Relaxed structures: In0.5625Ga0.4375As/AlAs0.4375Sb0.5625 on InP(001)

Each layer is strained to the substrate's lattice, and an alloy is one quasirandom cell.

A superlattice of the two layers (Al24As33Ga11In13Sb15), relaxed in r2SCAN:
96
Lattice="8.3226 0 0 0 8.3226 0 0 0 35.694" pbc="T T T"
In 0.004 4.11 0.708
In 8.292 0.034 0.825
Ga 4.157 4.167 0.796
In 4.191 8.31 0.905
As 6.172 4.147 2.241
As 2.153 4.224 2.207
As 2.059 8.238 2.392
As 6.264 0.018 2.478
Ga 6.229 2.155 3.743
Ga 2.079 6.172 3.702
Ga 6.246 6.173 3.698
In 2.093 2.132 3.783
As 4.167 6.14 5.059
As 8.319 6.128 5.07
As 4.281 2.18 5.216
As 8.205 2.19 5.198
Ga 4.201 4.209 6.583
Ga 8.284 4.201 6.591
In 4.202 8.275 6.591
In 8.277 8.282 6.604
As 2.085 4.173 7.886
As 6.239 4.273 8.008
As 2.092 0.009 8.099
As 6.224 8.218 8.221
In 6.225 2.148 9.574
In 2.108 2.161 9.568
In 2.105 6.181 9.565
Ga 6.227 6.18 9.564
As 8.217 6.203 10.972
As 0.005 2.106 11.104
As 4.277 6.12 11.061
As 4.167 2.214 11.188
In 4.2 8.289 12.547
Ga 4.215 4.21 12.621
In 8.277 4.204 12.634
In 8.28 8.271 12.562
As 2.185 4.291 14.014
As 2.086 8.2 14.06
As 6.145 4.173 14.176
As 6.232 8.319 14.181
In 2.099 2.096 15.444
Ga 6.219 2.069 15.527
Ga 2.119 6.235 15.509
Ga 6.209 6.261 15.549
As 8.247 2.076 16.926
As 0.016 6.252 16.864
As 4.231 2.056 16.973
As 4.149 6.268 16.957
Al 8.295 4.18 18.214
Al 4.186 4.153 18.267
Al 0.06 8.311 18.277
Al 4.091 0.014 18.356
As 2.048 0.031 19.753
Sb 2.059 4.142 19.78
Sb 6.266 0.001 19.859
Sb 6.263 4.154 19.871
Al 2.067 6.358 21.2
Al 1.996 1.979 21.292
Al 6.242 6.245 21.438
Al 6.358 2.071 21.48
As 0.083 2.059 22.856
Sb 4.11 2.062 22.882
Sb 0.076 6.252 22.907
Sb 4.073 6.258 22.904
Al 0.113 0.12 24.372
Al 0.126 4.032 24.35
Al 4.034 0.008 24.504
Al 4.02 4.151 24.478
As 2.028 0.036 25.915
Sb 6.278 0.036 25.882
As 2.027 4.121 25.915
Sb 6.276 4.125 25.886
Al 1.973 6.243 27.233
Al 2.058 2.076 27.332
Al 6.378 6.257 27.426
Al 6.247 2.064 27.525
As 0.056 2.058 28.801
As 4.092 2.053 28.766
As 0.079 6.27 28.813
Sb 4.114 6.256 28.795
Al 0.046 4.156 30.118
Al 0.115 0.014 30.23
Al 4.124 4.025 30.213
Al 4.029 0.125 30.293
Sb 6.245 0.055 31.725
Sb 6.277 4.096 31.708
As 2.059 0.06 31.776
Sb 2.051 4.126 31.796
Al 6.205 6.231 33.216
Al 2.112 6.362 33.189
Al 1.979 1.986 33.341
Al 6.362 2.079 33.406
Sb 8.321 6.28 34.717
As 0.027 2.029 34.819
Sb 4.159 6.195 34.839
Sb 4.153 2.124 34.866
